Relaxed structures: Fm-3m SrF2(110) on Pnma ScAlO3(100)

3 cells of SrF2(110) on 2 of ScAlO3(100), with [1-1-2] along [010]; the film is strained by +1.6% and −1.5% in the plane and +0.1% along its normal. The learned potential PET-MAD placed the film on the substrate, for up to three pairs of terminations. DFT then relaxed up to 6 Å on each side of the interface, with the rest of the substrate held and the rest of the film rigid, and the same atoms of each slab alone.

The interface (28 Al, 54 F, 84 O, 28 Sc and 27 Sr atoms), relaxed in r2SCAN+rVV10:
221
Lattice="0 7.1831 0 -9.8511 0 0 0 0 50.4" pbc="T T F"
O -6.587 0.16 7.196
O -1.662 0.16 7.196
O -6.588 3.433 7.196
O -1.662 3.433 7.196
O -9.313 1.796 7.728
O -4.387 1.796 7.728
Sc -7.237 5.389 7.796
Sc -2.312 5.389 7.796
Al -5.029 0.117 8.147
Al -0.103 0.117 8.147
Al -5.029 3.475 8.147
Al -0.103 3.475 8.147
O -5.275 5.387 8.12
O -0.35 5.387 8.12
Sc -7.366 1.797 8.198
Sc -2.44 1.797 8.198
O -8.371 4.022 9.033
O -3.446 4.022 9.033
O -8.371 6.753 9.033
O -3.446 6.753 9.033
O -5.847 0.423 9.716
O -0.922 0.423 9.716
O -5.848 3.168 9.714
O -0.923 3.168 9.714
Sc -9.699 5.387 10.283
Sc -4.773 5.387 10.283
O -7.997 1.795 10.381
O -3.072 1.795 10.381
Al -7.401 0.029 10.636
Al -2.476 0.029 10.636
Al -7.402 3.563 10.636
Al -2.476 3.563 10.636
O -6.807 5.386 10.81
O -1.881 5.386 10.81
Sc -5.026 1.796 11.044
Sc -0.1 1.796 11.044
O -8.893 4.037 11.678
O -3.967 4.037 11.678
O -8.892 6.739 11.679
O -3.966 6.739 11.679
O -6.447 0.435 12.244
O -1.522 0.435 12.244
O -6.447 3.157 12.244
O -1.522 3.157 12.244
Sc -7.492 5.387 12.897
Sc -2.567 5.387 12.897
O -9.266 1.796 13.037
O -4.34 1.796 13.037
Al -4.926 0 13.262
Al 0 0 13.262
Al -4.926 3.592 13.262
Al 0 3.592 13.262
O -5.511 5.387 13.487
O -0.585 5.387 13.487
Sc -7.285 1.796 13.627
Sc -2.359 1.796 13.627
O -8.329 4.026 14.28
O -3.404 4.026 14.28
O -8.329 6.748 14.28
O -3.404 6.748 14.28
O -5.867 0.435 14.856
O -0.941 0.435 14.856
O -5.867 3.157 14.856
O -0.941 3.157 14.856
Sc -9.747 5.387 15.509
Sc -4.822 5.387 15.509
O -7.973 1.796 15.649
O -3.048 1.796 15.649
Al -7.388 0 15.874
Al -2.463 0 15.874
Al -7.388 3.592 15.874
Al -2.463 3.592 15.874
O -6.803 5.387 16.099
O -1.878 5.387 16.099
Sc -5.029 1.796 16.239
Sc -0.104 1.796 16.239
O -8.91 4.026 16.892
O -3.984 4.026 16.892
O -8.91 6.748 16.892
O -3.984 6.748 16.892
O -6.447 0.435 17.468
O -1.522 0.435 17.468
O -6.447 3.157 17.468
O -1.522 3.157 17.468
Sc -7.492 5.387 18.121
Sc -2.567 5.387 18.121
O -9.266 1.796 18.261
O -4.34 1.796 18.261
Al -4.926 0 18.486
Al 0 0 18.486
Al -4.926 3.592 18.486
Al 0 3.592 18.486
O -5.511 5.387 18.711
O -0.585 5.387 18.711
Sc -7.285 1.796 18.851
Sc -2.359 1.796 18.851
O -8.329 4.026 19.504
O -3.404 4.026 19.504
O -8.329 6.748 19.504
O -3.404 6.748 19.504
O -0.949 0.435 20.078
O -5.878 0.451 20.074
O -0.949 3.137 20.082
O -5.876 3.16 20.09
Sc -9.745 5.4 20.697
Sc -4.837 5.38 20.701
O -7.97 1.805 20.936
O -3.046 1.794 20.906
Al -7.379 3.624 21.113
Al -2.458 3.603 21.106
Al -7.367 7.165 21.127
Al -2.455 7.163 21.102
O -1.854 5.381 21.332
O -6.789 5.393 21.374
Sc -5.047 1.806 21.479
Sc -0.138 1.769 21.482
O -8.928 4.021 22.048
O -3.999 6.742 22.028
O -4.007 4.025 22.057
O -8.928 6.77 22.05
O -1.512 0.415 22.728
O -6.396 0.467 22.703
O -1.532 3.168 22.738
O -6.44 3.214 22.772
Sc -2.51 5.389 23.413
Sc -7.468 5.328 23.549
O -9.49 1.779 23.601
O -4.487 1.801 23.56
Al -9.822 3.712 23.563
Al -4.842 3.705 23.644
Al -9.753 7.074 23.632
Al -4.838 7.08 23.583
Sc -7.492 1.827 23.975
O -5.529 5.417 24.04
O -0.582 5.401 23.984
Sc -2.553 1.755 24.084
O -3.344 3.884 24.634
O -3.323 6.891 24.564
O -8.187 6.959 24.599
O -8.394 3.789 24.659
F -6.463 2.001 25.628
F -1.632 1.824 25.817
Sr -3.501 5.382 26.72
Sr -6.757 0.028 26.941
Sr -9.727 3.014 26.873
F -5.929 4.987 26.98
F -4.409 0.358 27.106
F -1.141 5.002 27.126
F -8.889 0.88 27.371
F -1.076 1.831 28.825
F -4.075 3.977 28.815
F -6.036 1.626 28.894
Sr -3.488 1.584 28.926
F -8.987 4.01 28.888
Sr -0.172 6.49 28.856
Sr -6.56 3.994 29.041
F -7.515 6.281 29.046
F -2.612 6.486 28.955
F -9.229 0.472 30.919
Sr -0.145 2.845 30.915
Sr -3.363 5.223 30.935
F -0.895 5.226 30.913
Sr -6.734 0.431 30.966
F -4.258 0.437 30.951
F -7.506 2.813 31.006
F -2.632 2.834 30.976
F -5.819 5.216 30.981
F -5.892 1.64 32.989
Sr -3.415 1.634 32.989
F -0.939 1.631 32.989
F -9.176 4.034 32.989
Sr -6.699 4.029 32.989
F -4.223 4.025 32.989
F -7.506 6.42 32.989
F -2.608 6.429 32.989
Sr -0.131 6.423 32.989
F -9.176 0.443 35.032
Sr -6.699 0.437 35.032
F -4.223 0.434 35.032
F -7.506 2.828 35.032
F -2.608 2.837 35.032
Sr -0.131 2.832 35.032
F -5.892 5.231 35.032
Sr -3.415 5.226 35.032
F -0.939 5.223 35.032
F -5.892 1.64 37.076
Sr -3.415 1.634 37.076
F -0.939 1.631 37.076
F -9.176 4.034 37.076
Sr -6.699 4.029 37.076
F -4.223 4.025 37.076
F -7.506 6.42 37.076
F -2.608 6.429 37.076
Sr -0.131 6.423 37.076
F -9.178 0.441 39.133
Sr -6.7 0.438 39.097
F -4.219 0.436 39.131
F -7.503 2.831 39.131
F -2.61 2.835 39.133
Sr -0.132 2.832 39.097
F -5.894 5.23 39.133
Sr -3.416 5.227 39.097
F -0.935 5.225 39.131
F -5.888 1.641 41.133
F -0.941 1.627 41.135
F -9.172 4.035 41.133
F -4.225 4.022 41.135
F -7.509 6.416 41.135
F -2.604 6.43 41.133
Sr -3.416 1.634 41.225
Sr -6.699 4.028 41.225
Sr -0.132 6.423 41.225
Sr -6.699 0.437 43.046
Sr -0.131 2.831 43.046
Sr -3.415 5.226 43.046
F -4.263 0.349 43.177
F -9.132 0.526 43.184
F -7.547 2.743 43.177
F -2.565 2.921 43.184
F -0.98 5.138 43.177
F -5.848 5.315 43.184

The strained slab of Fm-3m SrF2(110) alone (54 F and 27 Sr atoms), relaxed in r2SCAN+rVV10:
81
Lattice="0 7.1831 0 -9.8511 0 0 0 0 30.24" pbc="T T F"
F -4.267 0.351 6.973
F -9.135 0.528 6.969
F -7.549 2.746 6.974
F -2.567 2.923 6.969
F -0.982 5.139 6.974
F -5.852 5.318 6.97
Sr -6.701 0.44 7.108
Sr -0.133 2.835 7.108
Sr -3.418 5.228 7.108
Sr -3.418 1.636 8.922
Sr -6.702 4.031 8.925
Sr -0.134 6.426 8.923
F -5.89 1.645 9.017
F -0.945 1.631 9.017
F -9.173 4.041 9.017
F -4.228 4.025 9.017
F -7.512 6.42 9.016
F -2.606 6.435 9.018
F -9.181 0.444 11.022
F -4.222 0.437 11.023
F -7.506 2.832 11.023
F -2.613 2.839 11.023
F -5.897 5.233 11.023
F -0.938 5.227 11.024
Sr -6.701 0.44 11.056
Sr -0.135 2.834 11.056
Sr -3.418 5.228 11.056
F -5.895 1.642 13.077
Sr -3.418 1.636 13.077
F -0.942 1.633 13.077
F -9.179 4.036 13.077
Sr -6.702 4.03 13.077
F -4.226 4.027 13.077
F -7.51 6.421 13.077
F -2.612 6.43 13.077
Sr -0.135 6.425 13.077
F -9.179 0.445 15.12
Sr -6.702 0.439 15.12
F -4.226 0.435 15.12
F -7.51 2.83 15.12
F -2.612 2.839 15.12
Sr -0.135 2.833 15.12
F -5.895 5.233 15.12
Sr -3.418 5.228 15.12
F -0.942 5.224 15.12
F -5.895 1.642 17.164
Sr -3.418 1.636 17.163
F -0.942 1.633 17.163
F -9.179 4.036 17.164
Sr -6.702 4.03 17.163
F -4.226 4.027 17.163
F -7.51 6.421 17.163
F -2.612 6.43 17.164
Sr -0.135 6.425 17.163
F -9.181 0.443 19.221
Sr -6.703 0.44 19.185
F -4.222 0.438 19.219
F -7.506 2.832 19.219
F -2.614 2.837 19.221
Sr -0.136 2.834 19.185
F -5.897 5.231 19.221
Sr -3.419 5.229 19.185
F -0.939 5.227 19.219
F -5.891 1.643 21.221
F -0.945 1.629 21.223
F -9.175 4.037 21.221
F -4.228 4.023 21.223
F -7.512 6.418 21.223
F -2.608 6.432 21.221
Sr -3.419 1.635 21.313
Sr -6.702 4.03 21.313
Sr -0.135 6.424 21.313
Sr -6.702 0.438 23.134
Sr -0.134 2.833 23.134
Sr -3.418 5.227 23.134
F -4.266 0.35 23.265
F -9.135 0.528 23.271
F -7.55 2.745 23.265
F -2.568 2.922 23.271
F -0.983 5.139 23.265
F -5.851 5.317 23.271
